Relaxed structures from a DFT study of the hcp Ru(0001) / 3.5 O atoms per nm² / hcp Ru(0001) junction

They can include metastable forms and reference structures, such as a clean host or a free molecule. Learned potentials proposed many of the starting structures, and made any amorphous part.

One of the parted halves (ORu53), relaxed in r2SCAN with the first 18 atoms held:
54
Lattice="8.1131 0 0 -4.0565 7.0261 0 0 0 33" pbc="T T F"
Ru 0 1.561 6.5
Ru 2.704 1.561 6.5
Ru 5.409 1.561 6.5
Ru -1.352 3.903 6.5
Ru 1.352 3.903 6.5
Ru 4.057 3.903 6.5
Ru -2.704 6.245 6.5
Ru 0 6.245 6.5
Ru 2.704 6.245 6.5
Ru 0 0 8.631
Ru 2.704 0 8.631
Ru 5.409 0 8.631
Ru -1.352 2.342 8.631
Ru 1.352 2.342 8.631
Ru 4.057 2.342 8.631
Ru -2.704 4.684 8.631
Ru 0 4.684 8.631
Ru 2.704 4.684 8.631
Ru 0 1.562 10.743
Ru 2.704 1.567 10.747
Ru 1.355 3.901 10.749
Ru 4.057 3.904 10.749
Ru -2.709 6.244 10.747
Ru 0.001 6.245 10.737
Ru 2.708 6.246 10.75
Ru 5.409 1.565 10.765
Ru -1.355 3.901 10.765
Ru -1.352 2.343 12.907
Ru 1.36 2.343 12.898
Ru 4.052 2.335 12.897
Ru -2.699 4.695 12.898
Ru 0.001 4.692 12.871
Ru 2.699 4.688 12.919
Ru -4.052 7.021 12.898
Ru -1.349 7.025 12.889
Ru 1.346 7.022 12.872
Ru 2.701 1.529 15.04
Ru 0.007 1.559 14.996
Ru 5.412 1.563 15.047
Ru -1.351 3.899 15.046
Ru 1.356 3.896 15.042
Ru 4.055 3.906 15.013
Ru 2.713 6.248 15.042
Ru -2.675 6.266 15.035
Ru -0.044 6.271 15.04
Ru 0.035 4.727 17.043
Ru 1.333 6.974 17.043
Ru 1.438 2.396 17.117
Ru 4.079 2.407 17.053
Ru 6.701 2.377 17.132
Ru 5.37 4.637 17.051
Ru 2.712 4.681 17.065
Ru 4.058 6.925 17.114
O 0.04 1.535 18.216

One of the parted halves (ORu36), relaxed in r2SCAN with the first 18 atoms held:
37
Lattice="8.1131 0 0 -4.0565 7.0261 0 0 0 33" pbc="T T F"
Ru -0.001 1.563 23.615
Ru 2.704 1.563 23.615
Ru 5.408 1.563 23.615
Ru -1.353 3.906 23.615
Ru 1.351 3.906 23.615
Ru 4.056 3.906 23.615
Ru -2.705 6.248 23.615
Ru -0.001 6.248 23.615
Ru 2.704 6.248 23.615
Ru -0.001 0.002 25.746
Ru 2.704 0.002 25.746
Ru 5.408 0.002 25.746
Ru -1.353 2.344 25.746
Ru 1.351 2.344 25.746
Ru 4.056 2.344 25.746
Ru -2.705 4.686 25.746
Ru -0.001 4.686 25.746
Ru 2.704 4.686 25.746
O 2.704 0.005 18.257
Ru -0.049 1.594 19.445
Ru 2.705 1.646 19.366
Ru 5.457 1.594 19.445
Ru -1.353 3.851 19.445
Ru 1.352 3.907 19.429
Ru 4.057 3.907 19.429
Ru -2.775 6.208 19.364
Ru 0.069 6.209 19.363
Ru 2.704 6.253 19.428
Ru 2.704 0.005 21.528
Ru -1.352 2.347 21.492
Ru 1.362 2.346 21.47
Ru 4.045 2.346 21.47
Ru -2.709 4.7 21.468
Ru 0.004 4.7 21.468
Ru 2.704 4.689 21.497
Ru -4.049 7.024 21.469
Ru 1.344 7.024 21.469
